Relaxed structures: F-43m TiPtSn(110) on Fddd InOF(101)

2 cells of TiPtSn(110) on 1 of InOF(101), with [001] along [10-1]; the film is strained by +0.4% and −4.0% in the plane and +1.7% along its normal. The learned potential PET-MAD placed the film on the substrate, for up to three pairs of terminations. DFT then relaxed up to 6 Å on each side of the interface, with the rest of the substrate held and the rest of the film rigid, and the same atoms of each slab alone.

The interface (28 F, 28 In, 28 O, 22 Pt, 22 Sn and 22 Ti atoms), relaxed in r2SCAN+rVV10:
150
Lattice="6.2058 0 0 0 8.3899 0 0 0 57.6" pbc="T T F"
F 1.407 7.461 6.909
O 1.524 2.11 7.495
O 4.692 8.335 7.521
F 0.924 5.066 7.939
F 4.142 5.061 7.859
In 2.68 0.334 8.111
In 5.905 6.764 8.168
In 5.845 1.601 8.34
In 2.551 3.737 8.298
O 3.877 2.126 8.966
O 0.791 0.035 9.168
F 3.122 7.164 9.582
F 0.128 3.18 9.725
O 5.745 6.26 10.277
O 2.623 4.21 10.355
In 3.798 2.514 11.126
In 3.789 5.898 11.132
F 2.329 0.997 11.218
F 5.34 1.059 11.151
In 0.668 4.62 11.189
In 0.7 7.971 11.176
O 4.914 4.21 11.943
O 1.826 6.287 11.952
F 1.24 3.146 12.601
F 4.343 7.341 12.601
O 0.642 0 13.258
O 3.745 2.098 13.258
In 4.895 0.418 14.051
In 1.792 1.679 14.051
In 4.895 3.776 14.051
F 0.24 5.244 14.051
F 3.343 5.244 14.051
In 1.792 6.711 14.051
O 2.942 0 14.844
O 6.045 2.098 14.844
F 2.344 3.146 15.501
F 5.447 7.341 15.501
O 4.848 4.195 16.158
O 1.745 6.292 16.158
F 1.344 1.049 16.951
F 4.447 1.049 16.951
In 5.998 2.516 16.951
In 2.895 4.613 16.951
In 5.998 5.874 16.951
In 2.895 7.971 16.951
O 0.943 4.195 17.744
O 4.045 6.292 17.744
F 3.447 3.146 18.401
F 0.344 7.341 18.401
O 2.849 0 19.058
O 5.952 2.098 19.058
In 0.896 0.418 19.851
In 3.999 1.679 19.851
In 0.896 3.776 19.851
F 2.447 5.244 19.851
F 5.55 5.244 19.851
In 3.999 6.711 19.851
O 5.149 0 20.644
O 2.046 2.098 20.644
F 4.551 3.146 21.301
F 1.448 7.341 21.301
O 3.953 6.289 21.938
O 0.851 4.207 21.969
F 0.453 1.094 22.648
In 2.011 2.539 22.735
In 5.108 4.618 22.749
In 2.003 5.862 22.741
In 5.133 8.006 22.725
F 3.308 0.782 22.828
O 0.016 6.365 23.523
O 3.182 4.197 23.559
F 5.526 3.066 24.182
F 2.937 6.809 24.413
O 5.074 0.168 24.805
O 1.99 2.117 24.817
F 1.142 4.928 25.199
In 3.071 0.34 25.299
In 2.912 3.868 25.683
In 6.187 6.686 25.652
In 0.039 1.782 25.782
O 1.234 8.235 26.125
F 4.922 4.96 26.212
F 4.432 7.239 27.035
O 3.278 1.04 27.309
Ti 4.76 4.406 28.206
Sn 1.71 4.352 28.252
Sn 1.512 0.263 28.403
Ti 4.545 0.333 28.397
Pt 6.156 2.365 28.391
Pt 0.116 6.424 28.591
Pt 3.142 4.423 30.5
Ti 1.603 6.532 30.534
Pt 3.137 0.261 30.592
Ti 1.576 2.346 30.551
Sn 4.742 2.361 30.611
Sn 4.711 6.53 30.638
Sn 1.642 0.239 32.789
Ti 4.691 0.24 32.803
Pt 0.046 2.346 32.796
Sn 1.671 4.437 32.756
Ti 4.687 4.436 32.779
Pt 0.05 6.524 32.806
Pt 3.141 0.238 34.995
Ti 1.586 2.334 34.995
Sn 4.749 2.335 34.995
Pt 3.141 4.433 34.995
Ti 1.586 6.529 34.995
Sn 4.749 6.53 34.995
Sn 1.646 0.237 37.215
Ti 4.689 0.237 37.215
Pt 0.038 2.336 37.216
Sn 1.646 4.432 37.215
Ti 4.689 4.432 37.215
Pt 0.038 6.53 37.216
Pt 3.141 0.238 39.436
Ti 1.586 2.334 39.436
Sn 4.749 2.335 39.436
Pt 3.141 4.433 39.436
Ti 1.586 6.529 39.436
Sn 4.749 6.53 39.436
Sn 1.646 0.237 41.657
Ti 4.689 0.237 41.657
Pt 0.038 2.336 41.657
Sn 1.646 4.432 41.657
Ti 4.689 4.432 41.657
Pt 0.038 6.53 41.657
Pt 3.141 0.238 43.878
Ti 1.586 2.334 43.878
Sn 4.749 2.335 43.878
Pt 3.141 4.433 43.878
Ti 1.586 6.529 43.878
Sn 4.749 6.53 43.878
Sn 1.65 0.238 46.096
Ti 4.69 0.239 46.069
Pt 0.043 2.336 46.083
Sn 1.65 4.433 46.096
Ti 4.69 4.434 46.069
Pt 0.043 6.531 46.083
Pt 3.136 0.241 48.31
Ti 1.592 2.338 48.348
Sn 4.719 2.338 48.255
Pt 3.136 4.436 48.31
Ti 1.592 6.533 48.348
Sn 4.719 6.533 48.255
Ti 4.806 0.244 50.39
Pt 0.122 2.342 50.367
Ti 4.806 4.439 50.39
Pt 0.122 6.537 50.367
Sn 1.857 0.239 50.786
Sn 1.857 4.434 50.786

The strained slab of F-43m TiPtSn(110) alone (22 Pt, 22 Sn and 22 Ti atoms), relaxed in r2SCAN+rVV10:
66
Lattice="6.2058 0 0 0 8.3899 0 0 0 35.84" pbc="T T F"
Sn 1.859 0.157 6.545
Sn 1.859 4.351 6.545
Ti 4.749 0.157 6.974
Pt 0.098 2.254 7.004
Ti 4.749 4.352 6.974
Pt 0.098 6.449 7.004
Pt 3.143 0.156 9.04
Ti 1.573 2.254 9.013
Pt 3.143 4.351 9.04
Ti 1.573 6.449 9.013
Sn 4.718 2.254 9.105
Sn 4.718 6.449 9.105
Sn 1.64 0.156 11.254
Ti 4.676 0.156 11.282
Pt 0.027 2.254 11.284
Sn 1.64 4.351 11.254
Ti 4.676 4.351 11.282
Pt 0.027 6.449 11.284
Pt 3.123 0.157 13.48
Ti 1.569 2.253 13.48
Sn 4.732 2.253 13.48
Pt 3.123 4.352 13.48
Ti 1.569 6.448 13.48
Sn 4.732 6.448 13.48
Sn 1.629 0.156 15.701
Ti 4.672 0.156 15.701
Pt 0.021 2.254 15.701
Sn 1.629 4.351 15.701
Ti 4.672 4.351 15.701
Pt 0.021 6.449 15.701
Pt 3.123 0.157 17.922
Ti 1.569 2.253 17.922
Sn 4.732 2.253 17.922
Pt 3.123 4.352 17.922
Ti 1.569 6.448 17.922
Sn 4.732 6.448 17.922
Sn 1.629 0.156 20.142
Ti 4.672 0.156 20.142
Pt 0.021 2.254 20.143
Sn 1.629 4.351 20.142
Ti 4.672 4.351 20.142
Pt 0.021 6.449 20.143
Pt 3.123 0.157 22.363
Ti 1.569 2.253 22.363
Sn 4.732 2.253 22.363
Pt 3.123 4.352 22.363
Ti 1.569 6.448 22.363
Sn 4.732 6.448 22.363
Sn 1.633 0.156 24.582
Ti 4.672 0.157 24.555
Pt 0.026 2.254 24.568
Sn 1.633 4.351 24.582
Ti 4.672 4.352 24.555
Pt 0.026 6.449 24.568
Sn 4.702 2.256 26.741
Sn 4.702 6.452 26.741
Pt 3.119 0.159 26.795
Ti 1.575 2.257 26.834
Pt 3.119 4.354 26.795
Ti 1.575 6.452 26.834
Ti 4.789 0.163 28.876
Pt 0.105 2.261 28.852
Ti 4.789 4.358 28.876
Pt 0.105 6.456 28.852
Sn 1.839 0.158 29.272
Sn 1.839 4.353 29.272
